Relaxed structures: amorphous Zr40B32Ir18Cu10

A learned potential made each cell by melting and quenching, and DFT then relaxed it at 0 K.

A cell of the glass, with its volume free (32 B, 10 Cu, 18 Ir and 40 Zr atoms), relaxed in r2SCAN:
100
Lattice="11.4339 0 0 0 11.4339 0 0 0 11.4339" pbc="T T T"
Zr 10.833 5.65 0.02
Zr 6.631 3.719 0.473
B 7.664 1.465 0.576
Cu 9.255 3.064 0.757
Ir 8.282 6.013 0.756
Zr 6.515 8.413 0.798
B 4.375 9.785 0.794
Cu 1.624 7.136 0.944
Cu 1.376 0.993 0.958
Ir 7.892 10.865 1.007
Cu 3.532 0.25 1.095
Zr 3.166 3.018 1.211
Zr 9.866 8.39 1.198
Zr 10.382 0.17 1.327
B 1.556 4.873 1.387
Zr 4.179 5.77 1.393
Ir 5.616 1.585 1.769
Cu 3.836 8.286 2.007
B 6.652 5.629 2.205
B 9.715 6.049 2.397
Zr 11.366 3.217 2.547
Zr 1.569 9.414 2.61
Ir 8.321 4.338 2.872
Ir 0.353 6.021 2.904
B 10.704 9.69 2.91
Zr 5.062 10.606 2.997
B 2.212 4.815 3.075
Ir 7.994 7.229 3.076
Zr 7.999 1.627 3.17
Zr 5.568 3.666 3.418
Zr 2.321 1.312 3.589
B 10.422 1.352 3.616
Zr 8.323 9.883 3.597
B 3.818 5.189 3.674
B 10.091 4.985 3.849
Zr 5.438 7.173 3.942
B 3.545 8.921 4.049
Zr 10.47 7.721 4.446
B 3.005 10.586 4.521
Zr 0.272 10.87 4.627
Zr 2.506 6.845 4.828
B 0.002 1.964 4.889
Ir 3.04 3.644 4.922
B 6.562 10.91 4.947
Ir 9.597 3.152 5.022
B 9.852 0.937 5.17
B 7.711 7.691 5.161
B 2.222 9.234 5.203
Zr 7.672 5.179 5.313
B 4.75 5.271 5.295
Zr 4.837 1.009 5.376
Zr 0.444 4.621 5.561
B 1.448 2.155 5.787
B 0.803 8.773 6.022
Cu 5.716 3.443 6.133
Zr 4.669 9.437 6.107
Ir 7.436 9.444 6.346
B 4.728 6.745 6.396
B 6.416 7.351 6.366
Zr 7.815 0.898 6.468
Zr 10.009 9.938 6.699
Cu 3.095 1.973 7.026
Ir 0.01 7.17 7.148
Zr 1.953 10.887 7.055
Zr 10.907 1.588 7.271
Zr 3.566 4.677 7.439
Zr 8.735 7.158 7.405
Ir 8.185 3.361 7.615
B 4.211 0.316 7.697
Cu 1.368 3.344 7.878
B 1.309 5.506 7.915
Zr 6.372 5.339 8.123
Zr 2.634 7.628 8.065
Cu 6.12 11.004 8.095
Zr 10.518 4.462 8.465
Zr 5.782 2.278 8.601
B 10.458 11.059 8.651
Zr 5.918 8.261 8.802
Ir 3.724 10.039 8.831
B 0.575 6.541 9.233
B 10.317 6.685 9.193
B 0.263 2.404 9.392
B 4.306 6.102 9.448
Zr 11.17 8.872 9.52
Zr 2.752 1.531 9.704
Zr 8.416 10.121 9.744
Zr 9.026 1.876 9.856
Cu 8.315 4.704 9.963
Ir 4.544 4.054 10.145
Ir 8.627 7.546 10.095
Ir 0.115 0.399 10.157
Zr 2.104 5.008 10.267
B 1.54 7.527 10.364
Ir 6.176 6.211 10.594
B 4.7 9.366 10.646
Ir 3.679 7.581 10.77
Zr 5.7 11.422 10.848
B 4.782 2.136 10.999
Zr 2.127 9.96 11.002
Ir 0.417 3.125 11.306

A cell of the glass, with its volume free (32 B, 10 Cu, 18 Ir and 40 Zr atoms), relaxed in r2SCAN:
100
Lattice="11.4353 0 0 0 11.4353 0 0 0 11.4353" pbc="T T T"
B 8.069 7.141 0.532
Zr 3.248 9.911 0.592
Zr 9.937 3.194 0.667
Zr 1.282 5.067 0.77
Cu 6.32 10.071 0.826
Ir 10.791 10.329 0.847
B 9.736 0.725 0.895
Zr 1.17 1.212 1.003
B 3.825 5.394 1.051
Zr 5.581 7.298 1.072
B 3.613 0.856 1.239
Ir 2.733 7.33 1.336
Ir 10.203 7.635 1.342
B 7.623 2.964 1.643
B 10.557 5.512 1.577
B 0.796 8.547 1.72
B 8.507 1.521 1.8
Zr 5.89 1.083 2.247
B 3.134 4.269 2.199
Cu 7.708 8.241 2.282
Zr 5.652 4.258 2.361
Zr 8.473 5.598 2.604
Ir 3.532 2.283 2.814
B 10.949 4.441 2.775
B 2.096 8.963 2.784
Zr 8.447 10.758 2.792
Ir 2.882 11.062 2.993
Zr 10.814 1.611 3.104
Zr 0.744 6.672 3.37
Zr 11.382 10.011 3.371
Ir 1.34 3.748 3.485
Zr 5.413 9.646 3.548
Ir 5.837 6.682 3.665
Cu 3.463 7.681 3.833
Cu 9.748 7.894 3.777
Zr 8.139 2.612 4
B 4.242 0.844 4.342
Cu 5.436 2.675 4.63
Zr 3.715 5.087 4.707
Ir 6.603 0.438 4.888
Ir 1.829 9.236 5.044
B 9.584 9.664 5.118
Ir 9.646 5.381 5.151
Zr 7.694 7.827 5.229
Cu 10.663 2.931 5.317
B 7.947 10.25 5.296
Zr 1.475 0.724 5.436
Cu 3.208 2.631 5.484
Zr 6.844 4.86 5.545
B 2.127 7.109 5.495
Ir 3.938 10.593 5.563
B 11.22 10.266 5.698
Zr 9.589 0.591 5.801
Zr 0.858 4.786 5.853
Zr 11.19 7.788 6.031
B 6.648 2.415 6.394
Zr 4.743 7.731 6.36
B 5.042 3.341 6.616
Ir 6.298 9.88 6.618
B 6.627 6.553 7.237
Zr 4.811 0.871 7.317
Ir 2.617 6.359 7.417
Zr 8.91 3.319 7.499
Cu 0.103 10.983 7.541
Cu 4.959 5.275 7.585
Zr 9.005 6.374 7.595
Cu 0.185 2.525 7.707
B 6.993 8.118 7.676
Zr 8.963 9.568 7.668
Ir 7.586 0.847 7.829
Zr 2.345 9.154 7.774
B 7.054 5.108 7.939
Zr 3.025 3.498 8.094
Ir 10.956 8.166 8.604
Zr 0.506 5.489 8.771
Zr 6.103 3.152 8.936
Zr 2.007 0.774 9.32
B 7.907 4.73 9.307
Zr 5.983 9.857 9.292
B 0.541 10.102 9.275
B 4.138 1.893 9.391
B 8.205 10.993 9.394
B 10.376 3.38 9.587
B 3.659 10.393 9.558
Zr 6.631 6.666 9.739
Zr 10.296 0.723 9.786
B 8.714 3.373 9.991
B 2.105 9.902 9.976
B 2.173 4.462 10.105
Zr 3.505 6.314 10.098
Ir 0.821 2.946 10.315
Zr 9.649 5.838 10.67
Ir 4.745 0.514 10.814
Zr 0.715 8.14 10.874
Zr 8.78 9.203 10.854
B 0.889 10.685 10.89
Zr 7.45 1.152 10.984
Zr 3.704 3.117 11.386
Ir 7.185 4.242 11.411
B 5.233 5.145 11.418

A cell of the glass, with its volume free (32 B, 10 Cu, 18 Ir and 40 Zr atoms), relaxed in r2SCAN:
100
Lattice="11.4481 0 0 0 11.4481 0 0 0 11.4481" pbc="T T T"
Zr 6.727 6.094 0.016
Zr 1.112 10.915 0.003
B 5.604 9.515 0.319
B 5.806 1.559 0.391
Zr 1.452 7.334 0.567
Cu 5.359 3.722 0.785
Zr 8.58 1.642 0.936
B 10.928 8.753 0.866
B 5.362 11.088 1.031
Zr 10.287 5.703 1.061
B 4.348 6.478 1.212
Cu 8.76 8.067 1.175
Ir 7.434 10.308 1.159
Ir 8.028 4.25 1.306
Zr 0.298 2.206 1.454
Zr 3.38 9.505 1.597
Zr 2.606 4.45 1.654
B 6.416 0.722 1.833
Zr 3.761 1.2 1.85
Ir 5.901 7.948 1.82
B 0.724 9.253 1.869
Zr 9.966 10.602 2.179
B 10.052 1.43 2.805
B 2.048 2.469 2.998
B 1.584 8.399 3.039
Zr 6.35 2.747 3.143
Cu 1.014 6.044 3.211
Zr 1.211 11.205 3.241
Zr 7.286 6.016 3.285
Zr 10.63 7.879 3.331
Cu 7.898 8.778 3.403
Zr 9.385 3.576 3.626
Zr 3.99 6.713 3.601
Zr 5.731 10.488 3.555
Cu 8.284 0.754 3.654
Ir 3.848 3.43 3.798
B 3.527 11.256 3.798
Ir 3.061 9.244 4.346
B 4.575 1.175 4.368
B 6.237 7.946 4.474
Cu 11.077 1.409 4.573
B 5.27 4.791 4.624
B 1.542 7.564 4.579
Cu 9.54 10.169 4.685
Zr 1.089 3.82 4.779
Ir 2.465 1.439 4.946
B 2.087 5.948 5.142
B 7.863 2.432 5.179
B 3.593 4.974 5.401
B 4.935 8.591 5.364
Ir 6.487 0.799 5.467
Cu 7.285 4.364 5.474
Ir 8.28 6.944 5.636
B 9.752 8.389 5.652
Zr 0.455 9.58 5.883
Zr 11.188 6.355 6.099
Ir 9.759 3.319 6.307
Zr 7.209 9.411 6.276
Zr 3.962 10.942 6.298
Zr 9.164 0.584 6.435
Zr 4.933 2.974 6.377
Zr 5.5 6.321 6.433
Zr 2.849 7.721 6.595
B 7.66 2.644 6.963
Zr 0.799 1.623 7.073
B 0.075 4.067 7.189
Zr 2.401 4.539 7.634
Zr 8.338 5.279 7.823
B 0.674 7.866 7.778
Cu 5.012 8.9 7.904
Zr 6.305 0.597 8.05
Ir 3.416 1.402 8.089
Zr 9.945 8.706 8.08
B 3.932 6.498 8.386
Zr 1.764 9.883 8.594
B 8.589 10.942 8.624
Cu 6.513 6.998 8.757
Ir 11.008 0.015 8.871
Zr 9.267 2.02 8.892
Ir 2.105 7.274 9.213
Zr 11.276 5.69 9.345
B 1.915 0.717 9.422
Ir 4.953 4.966 9.42
Ir 0.894 2.5 9.698
Zr 7.102 9.287 9.79
Zr 6.913 3.303 9.969
Ir 8.888 7.113 10.054
Zr 3.754 2.613 10.343
Zr 4.164 10.925 10.311
Ir 7.175 0.589 10.376
Ir 2.281 4.852 10.43
B 8.765 4.974 10.412
Zr 4.473 7.761 10.521
B 2.559 9.024 10.705
B 10.82 1.236 10.751
Zr 9.574 10.231 10.785
Ir 10.098 3.44 10.907
B 10.541 7.778 11.04
B 0.582 4.239 11.368
B 4.195 5.37 11.382

A cell of the glass, with its volume free (32 B, 10 Cu, 18 Ir and 40 Zr atoms), relaxed in r2SCAN:
100
Lattice="11.4225 0 0 0 11.4225 0 0 0 11.4225" pbc="T T T"
B 11.268 7.328 0.039
Ir 9.625 1.505 0.098
B 2.246 9.454 0.269
B 7.479 8.167 0.358
Ir 9.193 7.073 0.599
Ir 9.385 4.117 0.724
B 3.974 3.548 0.775
Zr 6.985 2.512 1.069
Zr 2.379 7.237 1.083
Zr 5.29 8.689 1.238
Zr 8.092 10.643 1.172
Ir 2.208 4.437 1.257
Ir 3.483 1.537 1.352
B 10.496 0.156 1.526
Zr 0.412 2.372 1.514
B 7.021 6.986 1.543
Zr 11.214 9.141 1.59
Zr 4.86 5.695 1.87
Zr 11.176 5.597 2.318
Zr 2.552 10.643 2.327
Zr 8.019 5.173 2.782
B 0.178 0.056 2.851
Zr 9.27 2.205 3.003
Zr 8.715 8.167 2.986
Zr 6.449 0.306 3.198
B 1.465 3.85 3.207
B 3.964 7.609 3.157
B 6.561 9.42 3.23
B 1.126 7.723 3.251
Zr 3.981 3.38 3.493
Ir 2.342 5.857 3.592
Cu 9.596 10.935 3.557
Ir 6.228 7.345 3.671
B 10.924 7.732 3.656
B 11.396 3.194 3.823
Cu 4.083 0.757 3.887
Ir 1.674 1.71 3.933
Ir 6.952 3.011 4.23
B 2.627 8.057 4.166
B 5.95 4.969 4.279
B 9.962 6.434 4.341
Zr 4.618 9.538 4.644
B 0.327 6.606 4.705
Zr 0.64 9.638 4.693
B 8.405 0.833 4.926
Cu 10.299 4.531 5.024
Zr 10.917 1.256 5.447
Zr 4.321 6.469 5.427
Cu 9.853 8.201 5.449
Zr 7.777 9.76 5.449
Cu 2.542 11.18 5.376
B 1.819 6.731 5.617
Zr 1.684 4.126 5.665
Zr 7.697 6.365 5.693
Cu 3.603 1.941 5.927
Zr 6.203 0.673 6.06
Zr 8.448 2.902 6.423
Ir 2.656 8.61 6.414
Zr 5.382 3.932 6.502
B 8.735 0.493 6.653
Ir 10.577 10.278 6.968
Zr 0.105 7.22 7.314
B 1.159 9.683 7.306
Cu 3.914 10.797 7.286
Cu 9.609 5.174 7.367
B 9.195 8.687 7.352
Ir 2.59 6.006 7.532
Zr 1.786 0.865 7.718
Zr 5.629 9.017 7.792
B 7.779 1.215 8.014
Ir 3.091 3.313 8.113
Cu 7.231 4.97 8.06
Ir 8.041 10.436 8.164
Cu 5.218 6.319 8.315
Zr 5.23 1.58 8.405
Zr 0.455 3.973 8.446
B 0.475 10.471 8.664
Zr 7.852 7.405 8.784
Zr 10.197 0.982 8.852
B 5.55 4.178 9.068
Zr 2.788 8.593 9.239
Zr 8.152 3.202 9.637
Ir 1.021 6.624 9.816
Zr 10.264 9.023 9.791
Zr 10.04 5.596 10.019
B 5.262 7.827 9.981
Zr 3.43 5.233 10.145
Ir 7.135 0.792 10.203
B 8.682 10.762 10.264
Zr 2.251 2.45 10.42
Ir 6.757 9.52 10.381
B 10.801 3.154 10.573
Ir 5.204 2.884 10.71
Zr 6.625 5.715 10.94
Zr 0.979 11.189 10.863
B 1.015 8.516 10.973
Zr 4.621 11.334 11.018
B 0.674 4.324 11.073
B 4.482 6.984 11.222
B 10.079 10.827 11.341

A cell of the glass, with its volume free (32 B, 10 Cu, 18 Ir and 40 Zr atoms), relaxed in r2SCAN:
100
Lattice="11.4061 0 0 0 11.4061 0 0 0 11.4061" pbc="T T T"
Zr 8.533 0.81 0.02
Zr 2.836 3.264 0.1
B 0.869 4.706 0.146
Ir 3.463 8.865 0.056
Zr 9.507 9.281 0.38
Ir 11.141 6.697 0.501
Cu 7.413 7.777 0.536
B 5.65 4.395 0.553
Cu 7.427 3.125 0.85
B 0.266 8.52 1.142
B 4.05 1.51 1.198
B 2.156 1.15 1.333
Cu 4.077 5.48 1.336
Ir 1.1 10.39 1.305
B 1.894 5.305 1.407
B 7.255 10.046 1.481
Ir 6.097 0.637 1.556
B 10.406 11.249 1.788
Ir 0.89 3.29 1.948
Zr 8.067 5.72 2.08
Zr 2.301 7.621 2.101
Zr 5.366 8.093 2.12
Zr 3.701 10.79 2.34
Zr 9.777 2.65 2.549
B 7.411 1.859 2.631
Zr 5.343 3.26 2.599
Zr 11.289 5.669 2.926
B 6.248 10.319 2.94
Ir 7.937 8.558 2.994
Ir 2.964 1.958 3.128
Zr 10.704 9.067 3.39
Zr 8.62 11.299 3.37
Zr 0.494 0.683 3.479
B 3.741 8.745 3.686
Zr 2.792 4.801 3.891
Cu 1.854 9.625 3.89
B 9.092 7.146 3.976
B 4.985 9.869 4.008
B 0.35 3.414 4.13
B 6.956 4.596 4.068
B 3.747 7.136 4.143
Zr 5.582 0.82 4.587
Ir 7.62 2.619 4.709
Zr 6.509 6.79 4.785
B 3.692 2.615 4.927
Zr 9.237 4.998 4.912
Cu 1.76 7.28 4.937
Cu 6.795 9.753 4.964
Ir 5.169 3.974 5.291
Cu 10.831 7.188 5.381
B 10.194 10.912 5.453
Zr 2.613 0.168 5.606
Zr 10.238 2.144 5.601
Ir 1.678 2.563 5.7
B 7.14 4.586 5.794
Zr 3.98 8.975 5.969
Ir 0.438 9.633 5.953
Ir 4.006 6.393 6.216
Zr 0.576 5.016 6.403
Zr 9.016 8.692 6.46
Zr 8.032 0.33 6.645
Cu 4.238 2.021 6.78
B 5.791 5.323 6.799
B 9.835 5.83 7.007
B 5.853 7.261 7.279
Ir 7.82 5.916 7.394
Ir 6.412 9.318 7.4
B 0.404 2.734 7.474
Zr 6.666 2.98 7.591
Zr 3.351 4.281 7.709
Ir 1.624 7.603 7.741
Zr 10.916 0.117 7.853
B 11.341 8.85 7.872
Cu 2.278 10.314 7.963
Zr 5.032 11.402 8.141
Zr 9.717 3.576 8.268
B 1.399 5.733 8.488
Zr 2.219 1.646 8.618
B 8.673 1.423 8.754
Ir 5.233 5.785 8.772
Zr 4.045 8.301 8.897
B 10.061 9.209 9.039
Zr 10.515 6.655 9.144
Ir 8.358 10.567 9.074
B 7.055 1.015 9.208
Zr 7.599 7.869 9.322
Ir 0.837 3.984 9.392
B 7.85 2.608 9.789
B 10.262 10.7 10.036
Zr 0.877 9.271 10.116
Zr 7.341 4.955 10.222
Zr 5.46 2.207 10.55
Zr 2.473 6.278 10.547
B 4.78 4.924 10.635
Zr 6.128 10.163 10.738
Zr 3.168 0.008 10.821
Cu 5.293 7.008 11.05
B 9.082 6.585 11.203
Zr 0.154 1.095 11.301
Zr 9.988 4.114 11.348

A cell of the glass, with its volume free (32 B, 10 Cu, 18 Ir and 40 Zr atoms), relaxed in r2SCAN:
100
Lattice="11.4499 0 0 0 11.4499 0 0 0 11.4499" pbc="T T T"
Ir 11.196 8.425 0.191
Zr 1.555 0.549 0.268
Zr 7.675 3.506 0.334
B 8.934 1.223 0.396
Zr 8.382 8.2 0.392
Ir 7.604 10.916 0.375
Ir 2.375 9.355 0.695
Cu 3.693 2.503 0.822
B 2.914 4.573 0.871
Zr 4.674 10.963 0.907
B 8.679 5.727 1.072
Cu 6.535 6.064 1.06
B 0.32 10.268 1.375
B 9.231 2.375 1.689
Ir 10.776 0.899 1.813
Ir 10.27 4.171 1.836
B 1.509 7.759 1.85
Zr 10.569 6.806 2.278
Cu 6.641 9.381 2.286
Zr 1.419 2.87 2.356
Ir 2.321 5.891 2.366
Zr 4.116 8.107 2.421
Zr 7.567 0.928 2.522
B 3.509 1.094 2.517
Zr 4.801 4.907 2.495
B 0.356 8.914 2.478
Zr 9.627 9.975 2.583
Ir 5.284 2.221 2.827
Ir 7.867 7.009 2.946
Zr 7.912 4.289 3.242
Zr 1.791 11.032 3.327
Cu 0.301 5.085 3.778
B 10.915 8.591 3.981
Zr 5.213 10.923 4.136
B 3.626 6.372 4.232
Cu 10.89 0.5 4.421
B 5.454 3.51 4.424
Zr 1.585 7.636 4.593
B 1.221 1.912 4.676
Zr 2.747 4.292 4.703
Ir 8.489 11.097 4.703
B 7.715 6.187 4.857
Zr 7.229 8.66 4.986
B 9.63 9.214 5.019
Zr 3.624 1.643 5.116
Zr 10.637 3.098 5.099
Cu 4.453 7.985 5.138
Zr 9.982 6.838 5.446
Zr 7.19 2.026 5.474
Ir 2.981 10.021 5.477
Zr 5.489 5.481 5.747
Ir 0.099 9.525 5.845
Cu 8.257 4.477 5.931
B 3.012 6.214 5.971
B 1.509 2.771 6.191
B 5.145 9.524 6.222
Ir 0.825 5.111 6.304
B 5.467 0.889 6.363
Ir 9.601 0.978 6.721
Zr 1.01 0.455 6.753
Ir 6.799 10.862 6.843
Cu 7.767 6.692 6.945
B 1.804 9.438 7.125
B 9.017 2.958 7.17
B 2.655 2.21 7.351
Zr 9.363 9.534 7.532
Cu 10.055 5.109 7.553
Cu 6.194 8.394 7.624
Zr 3.958 11.104 7.671
Zr 5.269 2.75 7.761
Zr 0.517 7.216 7.857
Zr 3.586 7.946 7.905
Zr 2.934 4.654 7.989
Zr 0.041 2.989 8.192
B 9.638 7.099 8.304
B 10.559 0.368 8.528
Ir 5.396 6.001 8.567
Zr 7.861 4.603 8.793
Zr 8.379 1.456 9.222
B 0.968 5.23 9.331
Zr 1.003 9.821 9.283
Ir 7.832 7.456 9.417
B 0.365 0.801 9.543
Zr 6.693 10.298 9.476
Zr 2.848 1.745 9.597
B 10.183 8.233 9.619
B 6.626 2.995 9.759
B 4.471 9.744 9.77
B 4.523 11.429 9.99
B 3.103 8.846 10.219
B 3.083 10.624 10.368
Zr 10.308 5.864 10.475
Zr 4.858 4.394 10.614
Ir 5.694 1.53 10.736
Ir 1.793 3.887 10.74
Zr 5.312 7.698 10.685
Zr 10.053 10.804 10.768
B 7.908 5.866 10.938
Zr 2.068 6.738 10.934
Zr 10.782 2.58 11.089
